Relaxed structures: I4/mcm Ta5Si3(110) on Fm-3m Ag(111)

1 cell of Ta5Si3(110) on 5 of Ag(111), with [001] along [1-21]; the film is strained by +2.7% and −1.6% in the plane and −0.2% along its normal. The learned potential PET-MAD placed the film on the substrate, for up to three pairs of terminations. DFT then relaxed up to 6 Å on each side of the interface, with the rest of the substrate held and the rest of the film rigid, and the same atoms of each slab alone.

The interface (25 Ag, 12 Si and 20 Ta atoms), relaxed in r2SCAN+rVV10:
57
Lattice="0 5.0002 0 -7.2172 -2.5001 0 0 0 38.4" pbc="T T F"
Ag -7.216 -0.834 7.008
Ag -4.329 -0.834 7.008
Ag -5.772 1.666 7.008
Ag -2.886 1.666 7.008
Ag -1.442 4.166 7.008
Ag -5.773 -0.004 9.367
Ag -2.886 -0.004 9.367
Ag -7.216 2.496 9.367
Ag -4.329 2.496 9.367
Ag -1.442 2.496 9.367
Ag -5.774 -1.667 11.717
Ag -4.33 0.833 11.717
Ag -1.443 0.833 11.717
Ag -2.887 3.334 11.717
Ag 0 3.334 11.717
Ag -4.356 -0.834 14.035
Ag -2.878 1.726 14.016
Ag -1.388 4.174 14.035
Ag -7.211 -0.863 14.123
Ag -5.751 1.629 14.113
Ag -2.895 0.07 16.217
Ag -4.318 2.578 16.418
Ag -1.49 2.573 16.411
Ag -7.096 2.346 16.536
Ag -5.932 -0.149 16.61
Ta -4.269 0.818 18.583
Ta -1.445 0.802 18.579
Si -2.865 3.34 18.599
Ta -5.482 -1.7 19.443
Ta -0.25 3.313 19.457
Ta -2.863 -0.436 20.964
Si -5.249 0.815 20.95
Si -0.479 0.811 20.951
Ta -2.865 2.053 20.954
Ta -5.413 -1.686 22.346
Ta -0.313 3.313 22.347
Si -2.864 3.31 23.269
Ta -4.357 0.822 23.442
Ta -1.371 0.804 23.444
Si -6.473 -0.438 24.433
Si -6.472 2.062 24.433
Ta -4.346 3.313 25.433
Ta -1.383 3.308 25.434
Si -2.863 0.807 25.62
Ta -5.42 0.812 26.5
Ta -0.309 0.808 26.497
Si -5.248 -1.691 27.931
Ta -2.864 -0.442 27.938
Ta -2.867 2.058 27.941
Si -0.485 3.307 27.932
Ta -5.397 0.809 29.331
Ta -0.331 0.807 29.333
Si -2.862 0.807 30.363
Ta -4.341 3.307 30.388
Ta -1.389 3.308 30.389
Si -6.471 -0.441 31.406
Si -6.471 2.059 31.403

The strained slab of I4/mcm Ta5Si3(110) alone (12 Si and 20 Ta atoms), relaxed in r2SCAN+rVV10:
32
Lattice="0 5.0002 0 -7.2172 -2.5001 0 0 0 25.92" pbc="T T F"
Si -2.858 3.316 6.52
Ta -4.287 0.81 6.562
Ta -1.43 0.82 6.563
Ta -5.421 -1.699 7.529
Ta -0.296 3.329 7.529
Ta -2.857 -0.432 8.944
Si -5.222 0.816 8.931
Si -0.495 0.816 8.931
Ta -2.86 2.064 8.944
Ta -5.404 -1.684 10.339
Ta -0.312 3.317 10.338
Si -2.858 3.316 11.26
Ta -4.352 0.828 11.443
Ta -1.364 0.804 11.443
Si -6.467 -0.433 12.43
Si -6.466 2.067 12.431
Ta -4.34 3.318 13.43
Ta -1.378 3.314 13.431
Si -2.857 0.813 13.617
Ta -5.415 0.817 14.497
Ta -0.304 0.814 14.495
Si -5.242 -1.685 15.928
Ta -2.859 -0.436 15.936
Ta -2.861 2.063 15.938
Si -0.479 3.312 15.93
Ta -5.392 0.814 17.328
Ta -0.326 0.812 17.331
Si -2.857 0.812 18.36
Ta -4.335 3.313 18.385
Ta -1.383 3.313 18.387
Si -6.465 -0.435 19.403
Si -6.465 2.064 19.401

The interface (25 Ag, 12 Si and 20 Ta atoms), relaxed in r2SCAN+rVV10:
57
Lattice="0 5.0002 0 -7.2172 -2.5001 0 0 0 38.4" pbc="T T F"
Ag -7.216 -0.834 7.228
Ag -4.329 -0.834 7.228
Ag -5.772 1.666 7.228
Ag -2.886 1.666 7.228
Ag -1.442 4.166 7.228
Ag -5.773 -0.004 9.587
Ag -2.886 -0.004 9.587
Ag -7.216 2.496 9.587
Ag -4.329 2.496 9.587
Ag -1.442 2.496 9.587
Ag -5.774 -1.667 11.937
Ag -4.33 0.833 11.937
Ag -1.443 0.833 11.937
Ag -2.887 3.334 11.937
Ag 0 3.334 11.937
Ag -7.205 -0.802 14.234
Ag -5.767 1.699 14.229
Ag -4.285 -0.842 14.349
Ag -2.878 1.607 14.269
Ag -1.472 4.151 14.338
Ag -5.747 0.083 16.548
Ag -0.048 0.088 16.545
Ag -4.287 2.377 16.59
Ag -1.508 2.378 16.602
Ag -2.9 -0.158 17.249
Ta -5.62 -1.571 18.768
Ta -0.164 3.456 18.765
Si -2.891 3.331 19.381
Ta -4.41 0.937 19.731
Ta -1.381 0.943 19.736
Si -6.506 -0.301 20.798
Si -6.501 2.2 20.804
Ta -4.354 3.468 21.669
Ta -1.435 3.454 21.673
Si -2.896 0.959 21.887
Ta -5.444 0.951 22.817
Ta -0.347 0.961 22.817
Si -5.267 -1.534 24.23
Ta -2.894 -0.293 24.229
Ta -2.898 2.211 24.229
Si -0.523 3.449 24.229
Ta -5.456 0.958 25.662
Ta -0.334 0.958 25.661
Si -2.894 0.959 26.55
Ta -4.39 3.459 26.726
Ta -1.396 3.457 26.727
Si -6.503 -0.292 27.773
Si -6.503 2.208 27.774
Ta -4.367 0.958 28.659
Ta -1.422 0.958 28.66
Si -2.894 3.453 28.862
Ta -5.445 -1.542 29.906
Ta -0.347 3.457 29.902
Ta -2.898 -0.283 31.075
Ta -2.895 2.203 31.086
Si -5.219 0.963 31.199
Si -0.571 0.958 31.203

The strained slab of I4/mcm Ta5Si3(110) alone (12 Si and 20 Ta atoms), relaxed in r2SCAN+rVV10:
32
Lattice="0 5.0002 0 -7.2172 -2.5001 0 0 0 25.6" pbc="T T F"
Ta -5.654 -1.546 6.574
Ta -0.131 3.461 6.573
Si -2.892 3.458 7.133
Ta -4.426 0.961 7.573
Ta -1.359 0.953 7.572
Si -6.501 -0.293 8.605
Si -6.501 2.207 8.609
Ta -1.428 3.445 9.464
Ta -4.357 3.468 9.464
Si -2.892 0.956 9.704
Ta -5.454 0.957 10.62
Ta -0.33 0.957 10.62
Si -5.264 -1.535 12.041
Ta -2.891 -0.295 12.04
Ta -2.895 2.209 12.04
Si -0.521 3.447 12.04
Ta -5.453 0.956 13.473
Ta -0.331 0.956 13.472
Si -2.891 0.957 14.361
Ta -4.388 3.457 14.537
Ta -1.393 3.455 14.538
Si -6.5 -0.294 15.584
Si -6.5 2.206 15.585
Ta -4.364 0.956 16.47
Ta -1.419 0.956 16.471
Si -2.892 3.452 16.673
Ta -5.442 -1.543 17.717
Ta -0.344 3.456 17.713
Ta -2.895 -0.285 18.886
Ta -2.893 2.202 18.897
Si -5.216 0.961 19.01
Si -0.569 0.957 19.014

The interface (25 Ag, 12 Si and 20 Ta atoms), relaxed in r2SCAN+rVV10:
57
Lattice="0 5.0002 0 -7.2172 -2.5001 0 0 0 38.4" pbc="T T F"
Ag -7.216 -0.834 7.202
Ag -4.329 -0.834 7.202
Ag -5.772 1.666 7.202
Ag -2.886 1.666 7.202
Ag -1.442 4.166 7.202
Ag -5.773 -0.004 9.56
Ag -2.886 -0.004 9.56
Ag -7.216 2.496 9.56
Ag -4.329 2.496 9.56
Ag -1.442 2.496 9.56
Ag -5.774 -1.667 11.91
Ag -4.33 0.833 11.91
Ag -1.443 0.833 11.91
Ag -2.887 3.334 11.91
Ag 0 3.334 11.91
Ag -7.163 -0.879 14.23
Ag -4.366 -0.88 14.225
Ag -2.92 1.703 14.213
Ag -1.382 4.201 14.21
Ag -5.761 1.649 14.439
Ag -2.997 0.007 16.377
Ag -1.322 2.518 16.379
Ag -5.768 -0.033 16.733
Ag -7.205 -2.496 17.069
Ag -4.34 2.485 17.063
Si -2.158 1.264 18.397
Si -2.162 3.763 18.408
Ta -4.302 0.01 19.326
Ta -0.016 2.521 19.326
Si -5.767 2.515 19.426
Ta -1.086 0.017 20.401
Ta -3.231 2.515 20.402
Ta -5.766 -1.229 21.801
Si -3.389 0.012 21.8
Ta -5.768 1.263 21.804
Si -0.927 2.522 21.8
Ta -1.103 0.018 23.236
Ta -3.212 2.518 23.236
Si -5.767 2.518 24.123
Ta -4.286 0.014 24.309
Ta -0.03 2.521 24.31
Si -2.158 1.269 25.309
Si -2.157 3.77 25.31
Ta -0.031 0.021 26.309
Ta -4.286 2.516 26.311
Si -5.767 0.017 26.496
Ta -3.21 0.017 27.396
Ta -1.109 2.52 27.399
Ta -5.768 -1.235 28.82
Si -0.918 0.017 28.798
Ta -5.771 1.267 28.82
Si -3.406 2.514 28.8
Ta -3.206 0.016 30.218
Ta -1.114 2.514 30.219
Ta -7.178 -2.486 31.167
Si -5.768 0.014 31.23
Ta -4.356 2.518 31.17

The strained slab of I4/mcm Ta5Si3(110) alone (12 Si and 20 Ta atoms), relaxed in r2SCAN+rVV10:
32
Lattice="0 5.0002 0 -7.2172 -2.5001 0 0 0 25.92" pbc="T T F"
Si -2.152 1.273 6.508
Si -2.152 3.773 6.5
Ta -4.27 0.017 7.54
Ta -0.035 2.529 7.54
Si -5.761 2.523 7.566
Ta -1.07 0.016 8.556
Ta -3.235 2.53 8.556
Ta -5.762 -1.219 9.987
Si -3.366 0.021 9.97
Ta -5.76 1.266 9.988
Si -0.938 2.526 9.97
Ta -1.1 0.023 11.423
Ta -3.204 2.525 11.423
Si -5.761 2.523 12.299
Ta -4.28 0.019 12.485
Ta -0.024 2.527 12.486
Si -2.152 1.275 13.485
Si -2.152 3.775 13.486
Ta -0.025 0.026 14.485
Ta -4.28 2.522 14.486
Si -5.761 0.023 14.671
Ta -3.204 0.022 15.572
Ta -1.103 2.525 15.575
Ta -5.763 -1.23 16.996
Si -0.912 0.022 16.974
Ta -5.765 1.272 16.996
Si -3.4 2.519 16.976
Ta -3.2 0.021 18.394
Ta -1.108 2.519 18.395
Ta -7.172 -2.48 19.343
Ta -4.35 2.524 19.346
Si -5.762 0.02 19.405
